Relaxed structures from a DFT study of the aqueous oxidation of the Si-H bond of SiH(SiH3)2-H (a cluster model of silicon) by ClO⁻; 3 further explicit waters

They can include metastable forms and fragments. Learned potentials proposed many of the starting structures.

The reactants' complex (1 Cl, 14 H, 4 O and 3 Si atoms, charge -1, singlet), relaxed in B3LYP-D4 in a continuum of water:
22
pbc="F F F"
Si 1.632 -0.848 -2.024
Si -0.089 -1.713 -0.692
Si -2.179 -0.907 -1.374
H 0.152 -1.44 0.749
O -0.049 1.072 -0.184
Cl -0.234 2.462 -1.144
O 2.122 1.324 1.274
O 0.585 0.724 3.541
O -1.623 1.277 1.909
H 2.726 -0.265 -1.203
H 2.246 -1.92 -2.861
H 1.13 0.192 -2.956
H -0.087 -3.206 -0.821
H -2.954 -0.346 -0.236
H -3.006 -2.003 -1.96
H -2.046 0.138 -2.421
H 2.762 0.675 0.949
H 1.322 1.228 0.665
H -0.271 0.869 3.079
H 1.24 0.886 2.825
H -2.314 0.604 1.813
H -1.066 1.198 1.071

The products' complex (1 Cl, 14 H, 4 O and 3 Si atoms, charge -1, singlet), relaxed in B3LYP-D4 in a continuum of water:
22
pbc="F F F"
Si 2.238 2.151 0.293
Si 0.135 1.336 0.94
Si 0.265 0.14 2.962
H 0.29 -2.297 -1.753
O 1.046 -1.968 -1.219
Cl -1.628 -2.708 -2.837
O -0.881 0.414 -3.083
O -2.436 -1.323 -0.155
O -0.38 0.337 -0.293
H 2.754 3.085 1.329
H 2.159 2.876 -1.004
H 3.2 1.027 0.146
H -0.81 2.476 1.117
H 1.258 -0.962 2.849
H 0.685 1.043 4.067
H -1.053 -0.456 3.314
H -0.64 0.543 -2.143
H -1.133 -0.533 -3.117
H 0.699 -1.131 -0.849
H -2.249 -1.841 -0.977
H -2.336 -1.96 0.571
H -1.182 -0.25 -0.157

An intermediate (1 Cl, 14 H, 4 O and 3 Si atoms, charge -1, singlet), relaxed in B3LYP-D4 in a continuum of water:
22
pbc="F F F"
Si -2.024 -2.258 1.04
Si 0.287 -1.905 0.872
Si 1.14 0.112 1.737
H 0.553 -2.595 2.241
O 0.074 -0.868 -0.885
Cl -0.417 -1.796 -2.241
O 1.976 0.851 -1.916
O 0.484 3.245 -1.434
O -1.579 1.339 -0.857
H -2.492 -1.736 2.358
H -2.871 -1.618 -0.004
H -2.355 -3.714 1.033
H 1.106 -2.864 0.076
H 0.974 1.368 0.96
H 0.492 0.332 3.063
H 2.601 -0.041 2.003
H 1.337 0.203 -1.535
H 1.536 1.714 -1.778
H 0.781 3.785 -0.685
H 0.356 3.875 -2.161
H -0.936 2.051 -1.044
H -1.023 0.523 -0.843
